Relaxed surfaces of RhGa3O6 (R-3)

Miller indices refer to the conventional cell with roughly a = 5.0 Å, c = 27.1 Å. A slab's termination, or an adsorbate's site, needn't be the most stable one. Unless it was free, the lattice is the bulk crystal's, which may come from another functional.

A (0001) slab with H2O added as an adsorbate (6 Ga, 2 H, 13 O and 2 Rh atoms), relaxed in r2SCAN with the first 6 atoms held:
23
Lattice="5.0346 0 0 -2.5173 4.3601 0 0 0 22.7126" pbc="T T F"
Ga 0 0.01 6.69
O -0.867 1.566 6.687
O 1.601 2.843 6.689
O -0.735 4.337 6.684
Ga 2.516 1.461 7.616
Rh -0.002 2.913 7.924
O 3.331 0.15 8.958
O 0.976 1.406 8.962
O 3.243 2.81 8.962
Ga 5.034 0 9.848
Ga 2.516 1.452 10.366
O 1.539 0.04 11.243
O 1.781 3.01 11.24
O 4.223 1.309 11.253
Rh 0 2.9 12.289
Ga 2.51 4.344 12.562
O 0.721 1.458 13.521
O -1.602 2.969 13.517
O 0.879 4.229 13.575
Ga 2.518 1.426 13.724
H 1.221 2.267 15.503
H 2.614 2.891 15.649
O 2.143 2.046 15.726

A (0001) slab with H2O added as an adsorbate (6 Ga, 2 H, 13 O and 2 Rh atoms), relaxed in r2SCAN with the first 6 atoms held:
23
Lattice="5.0346 0 0 -2.5173 4.3601 0 0 0 22.7126" pbc="T T F"
Ga 0 0.01 6.69
O -0.867 1.566 6.687
O 1.601 2.843 6.689
O -0.735 4.337 6.684
Ga 2.516 1.461 7.616
Rh -0.002 2.913 7.924
O 3.33 0.154 8.956
O 0.974 1.41 8.96
O 3.246 2.798 8.963
Ga 2.516 4.354 9.825
Ga 2.517 1.458 10.39
O 1.542 0.016 11.195
O 1.776 3.027 11.23
O 4.236 1.297 11.274
Rh -0.005 2.88 12.266
Ga -2.435 4.353 12.535
O 0.753 1.48 13.498
O -1.623 2.966 13.504
O 0.835 4.277 13.564
Ga 2.461 1.558 14.158
H 0.88 3.798 14.409
O 2.473 1.276 15.921
H 3.201 1.713 16.371

A (0001) slab with NH3 added as an adsorbate (6 Ga, 3 H, 1 N, 12 O and 2 Rh atoms), relaxed in r2SCAN with the first 6 atoms held:
24
Lattice="5.0346 0 0 -2.5173 4.3601 0 0 0 22.7126" pbc="T T F"
Ga 0 0.01 6.69
O -0.867 1.566 6.687
O 1.601 2.843 6.689
O -0.735 4.337 6.684
Ga 2.516 1.461 7.616
Rh -0.002 2.913 7.924
O 3.319 0.154 8.959
O 0.982 1.406 8.958
O 3.248 2.813 8.961
Ga 5.028 0.007 9.824
Ga 2.523 1.452 10.39
O 4.25 1.308 11.227
O 1.762 3.018 11.197
O 1.525 0.041 11.268
Rh -0.013 2.923 12.263
Ga 2.477 4.293 12.533
O 0.785 1.491 13.55
O -1.607 2.964 13.498
O 0.868 4.277 13.507
Ga 2.652 1.446 14.178
H 0.363 1.695 14.402
N 2.28 1.509 15.988
H 2.56 0.678 16.493
H 2.695 2.301 16.462

A (0001) slab with NH3 added as an adsorbate (6 Ga, 3 H, 1 N, 12 O and 2 Rh atoms), relaxed in r2SCAN with the first 6 atoms held:
24
Lattice="5.0346 0 0 -2.5173 4.3601 0 0 0 22.7126" pbc="T T F"
Ga 0 0.01 6.69
O -0.867 1.566 6.687
O 1.601 2.843 6.689
O -0.735 4.337 6.684
Ga 2.516 1.461 7.616
Rh -0.002 2.913 7.924
O 3.332 0.148 8.961
O 0.981 1.408 8.96
O 3.242 2.811 8.962
Ga 0.002 0.004 9.845
Ga 2.523 1.449 10.369
O 1.539 0.032 11.236
O 4.234 1.311 11.24
O 1.788 2.999 11.255
Rh 0.011 2.901 12.291
Ga -2.49 4.353 12.555
O 0.748 1.482 13.509
O 0.909 4.25 13.502
O -1.584 2.997 13.615
Ga 2.539 1.446 13.765
H -0.831 4.202 15.303
N 2.115 0.681 15.711
H 2.902 0.399 16.28
H 1.425 1.178 16.258

A (0001) slab (6 Ga, 12 O and 2 Rh atoms), relaxed in r2SCAN with the first 6 atoms held:
20
Lattice="5.0346 0 0 -2.5173 4.3601 0 0 0 22.7126" pbc="T T F"
Ga 0 0.01 6.69
O -0.867 1.566 6.687
O 1.601 2.843 6.689
O -0.735 4.337 6.684
Ga 2.516 1.461 7.616
Rh -0.002 2.913 7.924
O 3.334 0.149 8.96
O 0.975 1.404 8.962
O 3.243 2.815 8.963
Ga -0.001 0.002 9.868
Ga 2.518 1.453 10.346
O 1.542 0.051 11.253
O 4.218 1.306 11.255
O 1.792 3 11.251
Rh 0.002 2.902 12.292
Ga 2.519 4.355 12.599
Ga 2.517 1.445 13.525
O 0.736 1.478 13.531
O -1.601 2.972 13.527
O 0.867 4.249 13.528
